Relaxed surfaces of Pt3Sn (Pm-3m)

Miller indices refer to the conventional cell with roughly a = 4.0 Å. A slab's termination, or an adsorbate's site, needn't be the most stable one. Unless it was free, the lattice is the bulk crystal's, which may come from another functional.

A (111) slab (12 Pt and 4 Sn atoms), relaxed in RPBE:
16
Lattice="5.7778 0 0 2.8889 5.0037 0 0 0 21.3564" pbc="T T F"
Sn 5.778 3.336 6.983
Pt 1.453 0.839 7.193
Pt 4.325 0.839 7.193
Pt 2.889 3.326 7.193
Sn 2.889 1.668 9.459
Pt 5.778 1.672 9.517
Pt 4.337 4.168 9.517
Pt 7.219 4.168 9.517
Pt 4.337 2.504 11.84
Pt 7.219 2.504 11.84
Pt 5.778 5 11.84
Sn 0 0 11.898
Pt 1.436 0.829 14.164
Pt 4.342 0.829 14.164
Pt 2.889 3.346 14.164
Sn 5.778 3.336 14.373

A (111) slab with H added as an adsorbate (1 H, 12 Pt and 4 Sn atoms), relaxed in RPBE with the first 8 atoms held:
17
Lattice="5.7778 0 0 2.8889 5.0037 0 0 0 21.3564" pbc="T T F"
Sn 5.778 3.336 5.733
Pt 1.453 0.839 5.943
Pt 4.325 0.839 5.943
Pt 2.889 3.326 5.943
Sn 2.889 1.668 8.209
Pt 5.778 1.672 8.267
Pt 4.337 4.168 8.267
Pt 7.219 4.168 8.267
Sn 0 0 10.635
Pt 2.873 0.004 10.599
Pt 1.456 2.514 10.599
Pt 4.338 2.486 10.599
Pt 4.317 0.809 12.981
Pt 1.431 0.861 12.981
Pt 2.919 3.334 12.981
Sn 5.778 3.336 13.013
H 0 0 13.883

A (111) slab with H added as an adsorbate (1 H, 12 Pt and 4 Sn atoms), relaxed in RPBE with the first 8 atoms held:
17
Lattice="5.7778 0 0 2.8889 5.0037 0 0 0 21.3564" pbc="T T F"
Sn 5.778 3.336 5.733
Pt 1.453 0.839 5.943
Pt 4.325 0.839 5.943
Pt 2.889 3.326 5.943
Sn 2.889 1.668 8.209
Pt 5.778 1.672 8.267
Pt 4.337 4.168 8.267
Pt 7.219 4.168 8.267
Pt 4.304 2.442 10.577
Pt 7.186 2.485 10.617
Pt 5.671 4.985 10.619
Sn 8.615 4.973 10.608
Pt 4.293 0.756 12.898
Pt 2.943 3.328 12.901
Pt 1.375 0.866 13.044
Sn 5.782 3.334 13.021
H 0.947 0.607 14.544

A (111) slab with CO added as an adsorbate (1 C, 1 O, 12 Pt and 4 Sn atoms), relaxed in RPBE with the first 8 atoms held:
18
Lattice="5.7778 0 0 2.8889 5.0037 0 0 0 21.3564" pbc="T T F"
Sn 5.778 3.336 5.733
Pt 1.453 0.839 5.943
Pt 4.325 0.839 5.943
Pt 2.889 3.326 5.943
Sn 2.889 1.668 8.209
Pt 5.778 1.672 8.267
Pt 4.337 4.168 8.267
Pt 7.219 4.168 8.267
Sn 0 0 10.586
Pt 2.881 0.008 10.622
Pt 1.455 2.503 10.622
Pt 4.328 2.492 10.622
Sn 5.779 3.335 12.947
Pt 1.428 0.839 13.069
Pt 4.337 0.817 13.063
Pt 2.902 3.347 13.07
C 2.894 5.001 14.423
O 2.889 5.003 15.614

A (111) slab with CO added as an adsorbate (1 C, 1 O, 12 Pt and 4 Sn atoms), relaxed in RPBE with the first 8 atoms held:
18
Lattice="5.7778 0 0 2.8889 5.0037 0 0 0 21.3564" pbc="T T F"
Sn 5.778 3.336 5.733
Pt 1.453 0.839 5.943
Pt 4.325 0.839 5.943
Pt 2.889 3.326 5.943
Sn 2.889 1.668 8.209
Pt 5.778 1.672 8.267
Pt 4.337 4.168 8.267
Pt 7.219 4.168 8.267
Pt 2.827 0.014 10.615
Sn 5.763 0.007 10.598
Pt 1.46 2.522 10.616
Pt 4.319 2.503 10.621
Pt 4.299 0.796 12.931
Sn 5.861 3.289 12.951
Pt 1.423 0.847 13.105
Pt 2.956 3.348 13.115
C 3.347 4.763 14.547
O 3.243 4.819 15.723

A (111) slab (21 Pt and 7 Sn atoms), relaxed in r2SCAN:
28
Lattice="5.6926 0 0 2.8463 4.9299 0 0 0 28.224" pbc="T T F"
Sn 0 0 6.958
Pt 4.276 2.469 7.191
Pt 7.109 2.469 7.191
Pt 5.693 4.923 7.191
Sn 5.693 3.287 9.402
Pt 1.414 0.817 9.491
Pt 4.278 0.817 9.491
Pt 2.846 3.297 9.491
Sn 2.846 1.643 11.765
Pt 5.693 1.649 11.799
Pt 4.274 4.106 11.799
Pt 7.111 4.106 11.799
Sn 0 0 14.112
Pt 2.846 0 14.112
Pt 1.423 2.465 14.112
Pt 4.269 2.465 14.112
Pt 1.428 0.824 16.425
Pt 4.265 0.824 16.425
Pt 2.846 3.281 16.425
Sn 5.693 3.287 16.459
Pt 5.693 1.633 18.733
Pt 4.261 4.113 18.733
Pt 7.124 4.113 18.733
Sn 2.846 1.643 18.822
Pt 2.846 0.007 21.033
Pt 1.429 2.461 21.033
Pt 4.263 2.461 21.033
Sn 0 0 21.266

A (221) slab (48 Pt and 16 Sn atoms), relaxed in r2SCAN:
64
Lattice="5.6926 0 0 0 17.0778 0 0 0 25.0141" pbc="T T F"
Pt 1.368 0.961 7.454
Pt 4.324 0.961 7.454
Sn 2.846 15.775 7.625
Pt 0 15.744 7.661
Sn 0 7.426 7.808
Pt 2.846 7.466 7.929
Pt 1.419 5.182 8.482
Pt 4.274 5.182 8.482
Pt 1.419 13.633 8.547
Pt 4.273 13.633 8.547
Sn 2.846 2.897 8.722
Pt 0 2.824 8.993
Sn 0 11.358 9.022
Pt 2.846 11.361 9.257
Pt 1.397 9.044 9.663
Pt 4.296 9.044 9.663
Pt 1.451 0.625 10.075
Pt 4.241 0.625 10.075
Sn 2.846 6.655 10.449
Sn 0 15.308 10.359
Pt 2.846 15.278 10.434
Pt 0 6.629 10.542
Pt 1.431 4.135 11.077
Pt 4.262 4.135 11.077
Pt 1.413 12.95 11.24
Pt 4.28 12.95 11.24
Pt 0 10.508 11.66
Sn 2.846 10.459 11.771
Sn 0 1.97 11.935
Pt 2.846 1.901 12.091
Pt 1.412 8.175 12.438
Pt 4.281 8.175 12.438
Pt 1.412 16.493 12.576
Pt 4.281 16.493 12.576
Pt 2.846 5.689 12.923
Sn 0 5.62 13.079
Sn 2.846 14.209 13.243
Pt 0 14.16 13.354
Pt 1.413 11.718 13.774
Pt 4.28 11.718 13.774
Pt 1.431 3.455 13.937
Pt 4.262 3.455 13.937
Pt 0 0.961 14.472
Sn 2.846 0.935 14.565
Pt 2.846 9.39 14.58
Sn 0 9.36 14.655
Pt 1.451 6.966 14.939
Pt 4.241 6.966 14.939
Pt 1.397 15.624 15.351
Pt 4.296 15.624 15.351
Pt 2.846 13.307 15.757
Pt 0 4.766 16.021
Sn 0 13.31 15.992
Sn 2.846 4.693 16.292
Pt 1.419 2.408 16.532
Pt 4.274 2.408 16.532
Pt 1.419 11.035 16.467
Pt 4.273 11.035 16.467
Pt 2.846 0.125 17.085
Sn 0 0.164 17.206
Pt 0 8.924 17.353
Sn 2.846 8.893 17.389
Pt 1.368 6.629 17.56
Pt 4.324 6.629 17.56

A (110) slab (30 Pt and 10 Sn atoms), relaxed in r2SCAN:
40
Lattice="5.6926 0 0 0 8.0506 0 0 0 28.5115" pbc="T T F"
Sn 0 0 7.241
Pt 2.846 0 7.331
Pt 1.41 1.936 8.62
Pt 4.283 1.936 8.62
Pt 1.41 6.114 8.62
Pt 4.283 6.114 8.62
Sn 2.846 4.025 9.539
Pt 0 4.025 9.833
Sn 2.846 0 10.064
Pt 0 0 10.188
Pt 1.433 2.092 11.432
Pt 4.259 2.092 11.432
Pt 1.433 5.959 11.432
Pt 4.259 5.959 11.432
Pt 2.846 0 12.844
Sn 0 4.025 12.783
Pt 2.846 4.025 12.836
Sn 0 0 12.879
Pt 1.423 2.013 14.256
Pt 4.269 2.013 14.256
Pt 1.423 6.038 14.256
Pt 4.269 6.038 14.256
Sn 2.846 4.025 15.632
Pt 0 0 15.675
Sn 2.846 0 15.729
Pt 0 4.025 15.667
Pt 1.413 1.934 17.079
Pt 4.28 1.934 17.079
Pt 1.413 6.117 17.079
Pt 4.28 6.117 17.079
Pt 2.846 4.025 18.324
Sn 0 4.025 18.448
Pt 2.846 0 18.679
Sn 0 0 18.973
Pt 1.437 2.089 19.891
Pt 4.256 2.089 19.891
Pt 1.437 5.962 19.891
Pt 4.256 5.962 19.891
Pt 0 4.025 21.181
Sn 2.846 4.025 21.271

A (211) slab (42 Pt and 14 Sn atoms), relaxed in r2SCAN:
56
Lattice="5.6926 0 0 0 13.944 0 0 0 25.7832" pbc="T T F"
Pt 1.428 0.289 7.529
Pt 4.264 0.289 7.529
Sn 0 2.588 7.793
Sn 0 9.519 7.957
Pt 2.846 2.543 8.085
Pt 2.846 9.499 8.187
Pt 1.388 4.777 8.728
Pt 4.304 4.777 8.728
Pt 1.406 11.754 8.788
Pt 4.287 11.754 8.788
Sn 2.846 6.997 9.217
Pt 0 7.144 9.401
Sn 2.846 0.013 9.781
Pt 0 13.927 9.838
Pt 1.409 2.327 10.484
Pt 4.283 2.327 10.484
Pt 1.405 9.364 10.459
Pt 4.288 9.364 10.459
Sn 0 4.704 11.091
Pt 2.846 4.656 11.16
Sn 0 11.621 11.31
Pt 2.846 11.624 11.38
Pt 1.436 6.988 11.894
Pt 4.257 6.988 11.894
Pt 1.418 13.907 12.232
Pt 4.275 13.907 12.232
Pt 0 2.324 12.892
Sn 2.846 2.324 12.892
Pt 0 9.296 12.892
Sn 2.846 9.296 12.892
Pt 1.418 4.685 13.551
Pt 4.275 4.685 13.551
Pt 1.436 11.604 13.89
Pt 4.257 11.604 13.89
Pt 2.846 6.968 14.403
Sn 0 6.971 14.473
Pt 2.846 13.936 14.623
Sn 0 13.888 14.692
Pt 1.409 2.321 15.299
Pt 4.283 2.321 15.299
Pt 1.405 9.228 15.324
Pt 4.288 9.228 15.324
Pt 0 4.665 15.945
Sn 2.846 4.635 16.002
Pt 0 11.448 16.382
Sn 2.846 11.595 16.566
Pt 1.406 6.838 16.995
Pt 4.287 6.838 16.995
Pt 1.388 13.815 17.055
Pt 4.304 13.815 17.055
Pt 2.846 9.093 17.596
Pt 2.846 2.105 17.698
Sn 0 9.073 17.826
Sn 0 2.06 17.991
Pt 1.428 4.359 18.254
Pt 4.264 4.359 18.254
